Relaxed structures: Fm-3m Pt(111) on R-3c InF3(01-12)

13 cells of Pt(111) on 3 of InF3(01-12), with [1-32] along [20-2-1]; the film is strained by +4.4% and −3.8% in the plane and −0.4% along its normal. The learned potential PET-MAD placed the film on the substrate, for up to three pairs of terminations. DFT then relaxed up to 6 Å on each side of the interface, with the rest of the substrate held and the rest of the film rigid, and the same atoms of each slab alone.

The interface (F90In30Pt78), relaxed in r2SCAN+rVV10:
198
Lattice="5.0827 5.7461 0 -10.1654 5.7461 0 0 0 44.8" pbc="T T F"
F -8.516 5.462 6.604
F -3.433 5.462 6.604
F 1.65 5.462 6.604
F -1.533 3.515 7.776
F -6.616 9.261 7.776
F -1.533 9.261 7.776
F -0.817 0.676 7.865
F -5.899 6.422 7.865
F -0.817 6.422 7.865
In -7.622 5.303 8.328
In -2.54 5.303 8.328
In 2.543 5.303 8.328
In -0.031 2.406 8.576
In -5.114 8.152 8.576
In -0.031 8.152 8.576
F -8.46 7.158 8.983
F -3.377 7.158 8.983
F 1.706 7.158 8.983
F -4.16 4.131 9.055
F 0.923 4.131 9.055
F -4.16 9.877 9.055
F -6.916 5.039 10.295
F -1.833 5.039 10.295
F 3.249 5.039 10.295
F -0.889 2.148 10.419
F -5.972 7.894 10.419
F -0.889 7.894 10.419
F -3.43 2.967 11.658
F 1.653 2.967 11.658
F -9.293 5.84 11.654
F -4.21 5.84 11.654
F 0.872 5.84 11.654
F -3.43 8.713 11.658
In 0 1.875 12.259
In -7.624 4.748 12.259
In -2.541 4.748 12.259
In 2.541 4.748 12.259
In -5.083 7.622 12.259
In 0 7.622 12.259
F -5.951 3.668 12.859
F -0.868 3.668 12.859
F -6.756 6.541 12.859
F -1.673 6.541 12.859
F 3.409 6.541 12.859
F -5.951 9.414 12.859
F 0.805 1.563 14.151
F -3.347 4.436 14.151
F 1.736 4.436 14.151
F -4.277 7.309 14.151
F 0.806 7.309 14.151
F -3.347 10.182 14.151
F -1.673 2.33 15.444
F -5.951 5.204 15.444
F -0.868 5.204 15.444
F 4.215 5.204 15.444
F -6.756 8.077 15.444
F -1.673 8.077 15.444
In 0 1.25 16.043
In -2.541 4.123 16.043
In 2.541 4.123 16.043
In -5.083 6.996 16.043
In 0 6.996 16.043
In -2.541 9.87 16.043
F -4.215 3.043 16.643
F 0.868 3.043 16.643
F -8.492 5.916 16.643
F -3.409 5.916 16.643
F 1.673 5.916 16.643
F -4.215 8.789 16.643
F -0.805 0.938 17.936
F -1.736 3.811 17.936
F 3.347 3.811 17.936
F -5.888 6.684 17.936
F -0.805 6.684 17.936
F -1.736 9.557 17.936
F -4.215 4.579 19.228
F 0.868 4.579 19.228
F -8.492 7.451 19.228
F -3.409 7.452 19.228
F 1.673 7.452 19.228
F -4.215 10.325 19.228
In -2.548 3.485 19.779
In 2.546 3.504 19.781
In 0.001 6.38 19.824
In -2.537 9.25 19.784
In 0.021 0.619 19.889
In -5.07 6.357 19.893
F -0.781 8.258 20.241
F -6.78 5.3 20.406
F -1.671 5.27 20.356
F 3.397 5.295 20.354
F -0.932 2.378 20.474
F -6 8.132 20.469
F -3.454 3.151 21.624
F 1.596 3.159 21.596
F 0.915 6.042 21.676
F -3.293 8.954 21.675
F -4.489 6.015 21.897
F -9.479 6.092 21.868
F -1.444 6.995 22.339
F -0.943 4.084 22.835
F -6.107 9.892 22.816
F -1.633 1.023 23.165
F -6.781 6.766 23.183
In -2.537 2.852 23.41
In 2.495 2.899 23.392
F -5.777 3.875 23.463
In -0.104 5.839 23.476
In -2.385 8.474 23.465
In -5.061 11.394 23.881
In -5.095 5.804 23.985
F -3.3 4.664 24.132
F -4.131 7.668 24.094
F -3.263 10.273 24.098
F 1.436 4.602 24.178
F 0.975 7.464 24.22
F 0.963 1.806 24.253
F -1.562 6.842 24.751
F -6.39 8.734 24.989
F -1.473 2.853 25.161
Pt -5.297 11.184 26.649
Pt -5.031 6.117 26.717
Pt -6.11 3.589 26.928
Pt -7.711 5.794 26.923
Pt -1.796 1.78 27.003
Pt 0.904 2.297 26.999
Pt -3.408 4.046 27.03
Pt 2.165 4.937 26.956
Pt -2.294 6.721 26.962
Pt 0.562 7.165 27.012
Pt -6.505 8.343 27
Pt -3.751 9.009 26.959
Pt -0.549 4.612 27.051
Pt 3.365 6.014 29.132
Pt -3.752 7.291 29.127
Pt -0.569 2.918 29.245
Pt 2.157 3.329 29.217
Pt -4.895 4.665 29.23
Pt -2.147 5.117 29.231
Pt -9.183 6.406 29.19
Pt -6.446 6.87 29.173
Pt -0.985 7.753 29.225
Pt -5.271 9.555 29.155
Pt -2.536 9.954 29.229
Pt -3.306 2.471 29.268
Pt 0.632 5.569 29.262
Pt -0.504 1.275 31.413
Pt -2.06 3.506 31.446
Pt 3.423 4.393 31.381
Pt -6.369 5.273 31.413
Pt -3.632 5.717 31.426
Pt -0.888 6.145 31.442
Pt 1.856 6.589 31.442
Pt -5.186 7.919 31.401
Pt -2.465 8.348 31.433
Pt -4.022 10.566 31.426
Pt -4.812 3.046 31.461
Pt 0.689 3.934 31.451
Pt -7.922 7.48 31.452
Pt -1.98 1.888 33.652
Pt 0.757 2.33 33.652
Pt -6.28 3.656 33.652
Pt -3.544 4.098 33.652
Pt -0.807 4.541 33.652
Pt 1.93 4.982 33.652
Pt 4.667 5.425 33.652
Pt -7.844 5.866 33.652
Pt -5.107 6.309 33.652
Pt -2.371 6.751 33.652
Pt 0.366 7.193 33.652
Pt -6.671 8.519 33.652
Pt -3.934 8.961 33.652
Pt -3.474 2.494 35.885
Pt -0.737 2.937 35.885
Pt 2 3.378 35.885
Pt -5.037 4.705 35.885
Pt -2.301 5.146 35.885
Pt 0.436 5.589 35.885
Pt 3.173 6.031 35.885
Pt -9.338 6.473 35.885
Pt -6.601 6.915 35.885
Pt -3.865 7.357 35.885
Pt -1.128 7.799 35.885
Pt -5.428 9.567 35.885
Pt -2.692 10.009 35.885
Pt -0.675 1.335 38.151
Pt -4.976 3.103 38.151
Pt -2.239 3.545 38.151
Pt 0.497 3.987 38.151
Pt 3.234 4.429 38.151
Pt -6.54 5.313 38.151
Pt -3.803 5.755 38.151
Pt -1.067 6.197 38.151
Pt 1.67 6.639 38.151
Pt -8.104 7.523 38.151
Pt -5.367 7.965 38.151
Pt -2.63 8.407 38.151
Pt -4.194 10.617 38.151

The strained slab of Fm-3m Pt(111) alone (Pt78), relaxed in r2SCAN+rVV10:
78
Lattice="5.0827 5.7461 0 -10.1654 5.7461 0 0 0 25.6" pbc="T T F"
Pt -1.818 1.839 7.229
Pt 0.92 2.283 7.23
Pt -6.117 3.61 7.23
Pt -3.381 4.05 7.229
Pt -0.643 4.493 7.23
Pt 2.095 4.937 7.229
Pt -7.681 5.82 7.23
Pt -4.944 6.262 7.229
Pt -2.208 6.702 7.229
Pt 0.529 7.146 7.229
Pt -6.508 8.472 7.229
Pt -3.771 8.913 7.23
Pt -5.335 11.123 7.229
Pt -3.329 2.451 9.482
Pt -0.592 2.892 9.482
Pt 2.145 3.335 9.482
Pt -4.892 4.661 9.482
Pt -2.155 5.103 9.482
Pt 0.581 5.545 9.482
Pt 3.318 5.987 9.483
Pt -9.193 6.429 9.482
Pt -6.456 6.872 9.482
Pt -3.719 7.313 9.482
Pt -0.983 7.755 9.482
Pt -5.283 9.523 9.482
Pt -2.546 9.966 9.482
Pt -0.515 1.286 11.699
Pt -4.816 3.055 11.699
Pt -2.079 3.496 11.699
Pt 0.658 3.938 11.699
Pt 3.394 4.38 11.699
Pt -6.38 5.265 11.699
Pt -3.643 5.706 11.699
Pt -0.906 6.149 11.699
Pt 1.83 6.59 11.699
Pt -7.944 7.475 11.699
Pt -5.207 7.917 11.699
Pt -2.47 8.359 11.699
Pt -4.034 10.569 11.699
Pt -2.008 1.9 13.918
Pt 0.729 2.342 13.918
Pt -6.309 3.668 13.918
Pt -3.572 4.11 13.918
Pt -0.835 4.552 13.918
Pt 1.902 4.994 13.918
Pt 4.639 5.436 13.918
Pt -7.873 5.878 13.918
Pt -5.136 6.32 13.918
Pt -2.399 6.762 13.918
Pt 0.338 7.204 13.918
Pt -6.7 8.53 13.918
Pt -3.963 8.972 13.918
Pt -3.502 2.506 16.151
Pt -0.765 2.948 16.151
Pt 1.972 3.39 16.151
Pt -5.066 4.716 16.151
Pt -2.329 5.158 16.151
Pt 0.408 5.6 16.151
Pt 3.145 6.042 16.151
Pt -9.367 6.484 16.151
Pt -6.63 6.926 16.151
Pt -3.893 7.368 16.151
Pt -1.156 7.81 16.151
Pt -5.457 9.578 16.151
Pt -2.72 10.02 16.151
Pt -0.704 1.346 18.417
Pt -5.005 3.114 18.417
Pt -2.268 3.556 18.417
Pt 0.469 3.998 18.417
Pt 3.206 4.44 18.417
Pt -6.569 5.324 18.417
Pt -3.832 5.766 18.417
Pt -1.095 6.208 18.417
Pt 1.642 6.65 18.417
Pt -8.133 7.534 18.417
Pt -5.396 7.976 18.417
Pt -2.659 8.418 18.417
Pt -4.223 10.628 18.417
